Relaxed structures from a DFT study of gaseous RhBr3; name: rhodium tribromide

They can include metastable forms and fragments. An ion may have rearranged or come apart. Learned potentials proposed many of the starting structures.

The neutral form of RhBr3 (3 Br and 1 Rh atoms, singlet), relaxed in ωB97X-D3(BJ):
4
pbc="F F F"
Rh -0.569 0.515 0.117
Br -0.285 -0.246 -2.022
Br 1.558 1.184 0.63
Br -0.704 -1.454 1.274

The cation of RhBr3 (3 Br and 1 Rh atoms, charge +1, quartet), relaxed in ωB97X-D3(BJ):
4
pbc="F F F"
Rh 0.062 0.016 0.242
Br -0.49 -0.125 -1.909
Br 1.573 1.69 0.377
Br -1.145 -1.581 1.29

The anion of RhBr3 (3 Br and 1 Rh atoms, charge -1, quartet), relaxed in ωB97X-D3(BJ):
4
pbc="F F F"
Rh -0.003 0.004 0.003
Br -0.666 -0.015 -2.37
Br 1.606 1.683 0.819
Br -0.938 -1.672 1.548
